Relaxed structures: NaGeBiTe3

Films of NaGeBiTe3 with (11-20) faces were cut to different thicknesses. Each has the bulk's composition, and bare surfaces. The in-plane lattice was held at the bulk's, and all atoms relaxed.

The (11-20) surface of NaGeBiTe3 (P3m1), 4.3 Å film, relaxed in HSE06:
12
Lattice="11.2634 0 0 0 7.5429 0 0 0 15.16" pbc="T T F"
Te 2.228 5.954 6.4
Te 9.021 1.541 6.591
Te 5.797 3.653 6.622
Ge 7.661 6.645 6.65
Bi 3.917 1.106 6.742
Na 0.011 3.73 7.098
Na 0.011 7.501 8.062
Bi 3.917 4.878 8.418
Ge 7.661 2.874 8.51
Te 5.797 7.424 8.538
Te 9.021 5.313 8.569
Te 2.228 2.182 8.76

The (11-20) surface of NaGeBiTe3 (P3m1), 4.3 Å film, relaxed in PBEsol:
12
Lattice="11.1381 0 0 0 7.4817 0 0 0 15.16" pbc="T T F"
Te 2.185 5.936 6.361
Te 8.915 1.512 6.523
Te 5.775 3.644 6.592
Ge 7.573 6.533 6.676
Bi 3.871 1.117 6.772
Na 11.134 3.703 7.101
Na 11.134 7.444 8.059
Bi 3.871 4.858 8.388
Ge 7.573 2.792 8.484
Te 8.915 5.253 8.637
Te 5.775 7.385 8.568
Te 2.185 2.195 8.799

The (11-20) surface of NaGeBiTe3 (P3m1), 4.3 Å film, relaxed in r2SCAN:
12
Lattice="11.2585 0 0 0 7.5772 0 0 0 15.16" pbc="T T F"
Te 2.2 5.981 6.387
Te 9.039 1.543 6.598
Te 5.795 3.662 6.603
Ge 7.665 6.691 6.659
Bi 3.905 1.112 6.754
Na 0.018 3.742 7.069
Na 0.018 7.53 8.091
Bi 3.905 4.901 8.406
Ge 7.665 2.902 8.501
Te 9.039 5.332 8.562
Te 5.795 7.45 8.557
Te 2.2 2.193 8.773

The (11-20) surface of NaGeBiTe3 (P3m1), 6.5 Å film, relaxed in HSE06:
18
Lattice="11.2634 0 0 0 7.5429 0 0 0 17.32" pbc="T T F"
Te 1.969 6.055 6.404
Bi 4.133 1.388 6.503
Te 5.789 3.641 6.541
Na 11.2 3.829 6.539
Te 9.249 1.236 6.738
Ge 7.843 6.671 6.746
Te 2.266 2.267 8.66
Ge 7.373 2.643 8.66
Te 9.014 5.006 8.66
Bi 3.505 5.053 8.66
Na 0.152 7.287 8.66
Te 5.752 7.533 8.66
Te 9.249 1.236 10.582
Ge 7.843 6.671 10.574
Bi 4.133 1.388 10.817
Te 5.789 3.641 10.779
Na 11.2 3.829 10.781
Te 1.969 6.055 10.916

The (11-20) surface of NaGeBiTe3 (P3m1), 6.5 Å film, relaxed in PBEsol:
18
Lattice="11.1381 0 0 0 7.4817 0 0 0 17.32" pbc="T T F"
Te 2.034 6.098 6.399
Bi 3.978 1.312 6.516
Na 11.123 3.835 6.535
Te 5.698 3.62 6.576
Te 9.125 1.229 6.792
Ge 7.732 6.56 6.754
Te 2.149 2.299 8.66
Ge 7.271 2.604 8.66
Te 8.943 4.93 8.66
Bi 3.606 4.993 8.66
Na 0.164 7.226 8.66
Te 5.711 7.457 8.66
Te 9.125 1.229 10.528
Ge 7.732 6.56 10.566
Te 5.698 3.62 10.744
Bi 3.978 1.312 10.804
Na 11.123 3.835 10.785
Te 2.034 6.098 10.921

The (11-20) surface of NaGeBiTe3 (P3m1), 6.5 Å film, relaxed in r2SCAN:
18
Lattice="11.2585 0 0 0 7.5772 0 0 0 17.32" pbc="T T F"
Te 1.971 6.089 6.391
Bi 4.099 1.376 6.495
Te 5.775 3.645 6.531
Na 11.204 3.835 6.541
Te 9.274 1.243 6.739
Ge 7.852 6.721 6.737
Te 2.216 2.283 8.66
Ge 7.36 2.685 8.66
Te 9.019 5.041 8.66
Bi 3.512 5.072 8.66
Na 0.163 7.316 8.66
Te 5.759 7.559 8.66
Te 9.274 1.243 10.581
Ge 7.852 6.721 10.583
Bi 4.099 1.376 10.825
Te 5.775 3.645 10.789
Na 11.204 3.835 10.778
Te 1.971 6.089 10.929

The (11-20) surface of NaGeBiTe3 (P3m1), 8.6 Å film, relaxed in HSE06:
24
Lattice="11.2634 0 0 0 7.5429 0 0 0 19.4799" pbc="T T F"
Te 2.126 6.106 6.231
Te 9.108 1.378 6.44
Te 5.775 3.686 6.367
Bi 3.998 1.181 6.622
Na 0.001 3.775 6.665
Ge 7.683 6.564 6.677
Na 0.013 7.48 8.134
Bi 3.871 4.969 8.229
Ge 7.642 2.736 8.275
Te 2.156 2.319 8.526
Te 9.119 5.133 8.48
Te 5.776 7.472 8.556
Te 5.776 3.701 10.924
Te 9.119 1.362 11
Te 2.156 6.091 10.954
Ge 7.642 6.508 11.205
Bi 3.871 1.198 11.251
Na 0.013 3.708 11.346
Na 0.001 0.004 12.815
Ge 7.683 2.793 12.803
Bi 3.998 4.953 12.858
Te 9.108 5.15 13.04
Te 5.775 7.457 13.113
Te 2.126 2.334 13.249

The (11-20) surface of NaGeBiTe3 (P3m1), 8.6 Å film, relaxed in PBEsol:
24
Lattice="11.1381 0 0 0 7.4817 0 0 0 19.4799" pbc="T T F"
Te 2.056 6.145 6.285
Te 5.751 3.689 6.428
Te 9.011 1.304 6.459
Bi 3.971 1.187 6.731
Na 11.11 3.752 6.692
Ge 7.592 6.432 6.841
Ge 7.566 2.622 8.337
Bi 3.821 4.974 8.281
Na 11.125 7.433 8.266
Te 2.1 2.363 8.608
Te 9.046 5.028 8.662
Te 5.758 7.443 8.724
Te 9.046 1.287 10.818
Te 5.758 3.702 10.756
Te 2.1 6.104 10.872
Ge 7.566 6.363 11.143
Bi 3.821 1.234 11.199
Na 11.125 3.692 11.214
Ge 7.592 2.691 12.639
Bi 3.971 4.927 12.749
Na 11.11 0.011 12.788
Te 9.011 5.045 13.021
Te 5.751 7.429 13.052
Te 2.056 2.405 13.195

The (11-20) surface of NaGeBiTe3 (P3m1), 8.6 Å film, relaxed in r2SCAN:
24
Lattice="11.2585 0 0 0 7.5772 0 0 0 19.4799" pbc="T T F"
Te 2.087 6.149 6.246
Te 5.771 3.693 6.349
Te 9.142 1.368 6.452
Bi 3.974 1.188 6.631
Na 0.003 3.786 6.631
Ge 7.702 6.603 6.684
Ge 7.647 2.755 8.249
Bi 3.864 4.999 8.23
Na 0.011 7.512 8.231
Te 2.124 2.344 8.548
Te 9.138 5.139 8.474
Te 5.779 7.504 8.565
Te 5.779 3.716 10.915
Te 2.124 6.133 10.931
Te 9.138 1.35 11.006
Na 0.011 3.724 11.248
Ge 7.647 6.543 11.231
Bi 3.864 1.21 11.25
Ge 7.702 2.815 12.796
Bi 3.974 4.976 12.848
Na 0.003 7.574 12.849
Te 9.142 5.157 13.028
Te 5.771 7.482 13.131
Te 2.087 2.361 13.234

The (11-20) surface of NaGeBiTe3 (P3m1), 10.8 Å film, relaxed in HSE06:
30
Lattice="11.2634 0 0 0 7.5429 0 0 0 21.6399" pbc="T T F"
Te 2.02 6.166 6.345
Te 5.769 3.682 6.489
Na 0.005 3.834 6.531
Bi 4.084 1.3 6.554
Te 9.202 1.293 6.646
Ge 7.801 6.616 6.751
Bi 3.691 5.022 8.423
Te 2.149 2.362 8.461
Ge 7.507 2.615 8.511
Na 0.055 7.407 8.522
Te 9.104 5.008 8.61
Te 5.761 7.498 8.597
Te 9.221 1.205 10.82
Bi 4.051 1.389 10.82
Te 5.734 3.701 10.82
Na 11.201 3.782 10.82
Te 1.991 6.106 10.82
Ge 7.939 6.441 10.82
Te 9.104 5.008 13.03
Te 5.761 7.498 13.043
Ge 7.507 2.615 13.129
Na 0.055 7.407 13.118
Te 2.149 2.362 13.179
Bi 3.691 5.022 13.217
Ge 7.801 6.616 14.889
Te 9.202 1.293 14.994
Bi 4.084 1.3 15.086
Na 0.005 3.834 15.109
Te 5.769 3.682 15.151
Te 2.02 6.166 15.295

The (11-20) surface of NaGeBiTe3 (P3m1), 10.8 Å film, relaxed in PBEsol:
30
Lattice="11.1381 0 0 0 7.4817 0 0 0 21.6399" pbc="T T F"
Te 2.048 6.165 6.354
Te 5.739 3.656 6.543
Na 11.114 3.841 6.497
Bi 3.983 1.263 6.603
Te 9.112 1.259 6.759
Ge 7.69 6.503 6.831
Te 2.051 2.398 8.486
Bi 3.739 4.984 8.453
Ge 7.42 2.563 8.599
Na 0.082 7.318 8.552
Te 9.037 4.928 8.659
Te 5.733 7.449 8.693
Te 9.02 1.234 10.82
Bi 3.897 1.358 10.82
Te 5.669 3.724 10.82
Na 11.135 3.732 10.82
Te 2 6.147 10.82
Ge 7.771 6.341 10.82
Te 5.733 7.449 12.947
Ge 7.42 2.563 13.041
Te 9.037 4.928 12.981
Na 0.082 7.318 13.088
Te 2.051 2.398 13.154
Bi 3.739 4.984 13.187
Ge 7.69 6.503 14.809
Te 9.112 1.259 14.881
Bi 3.983 1.263 15.037
Te 5.739 3.656 15.097
Na 11.114 3.841 15.143
Te 2.048 6.165 15.286

The (11-20) surface of NaGeBiTe3 (P3m1), 10.8 Å film, relaxed in r2SCAN:
30
Lattice="11.2585 0 0 0 7.5772 0 0 0 21.6399" pbc="T T F"
Te 2.012 6.195 6.322
Bi 4.045 1.291 6.543
Te 5.764 3.685 6.473
Na 11.253 3.845 6.504
Te 9.213 1.302 6.641
Ge 7.816 6.661 6.744
Bi 3.693 5.045 8.414
Te 2.105 2.38 8.462
Ge 7.505 2.652 8.492
Na 0.062 7.439 8.528
Te 9.125 5.03 8.601
Te 5.763 7.529 8.591
Te 9.248 1.204 10.82
Bi 4.037 1.383 10.82
Te 5.73 3.715 10.82
Na 11.212 3.776 10.82
Te 1.977 6.145 10.82
Ge 7.962 6.481 10.82
Te 9.125 5.03 13.039
Te 5.763 7.529 13.049
Ge 7.505 2.652 13.148
Na 0.062 7.439 13.112
Te 2.105 2.38 13.178
Bi 3.693 5.045 13.226
Ge 7.816 6.661 14.896
Te 9.213 1.302 14.999
Bi 4.045 1.291 15.096
Na 11.253 3.845 15.136
Te 5.764 3.685 15.167
Te 2.012 6.195 15.318
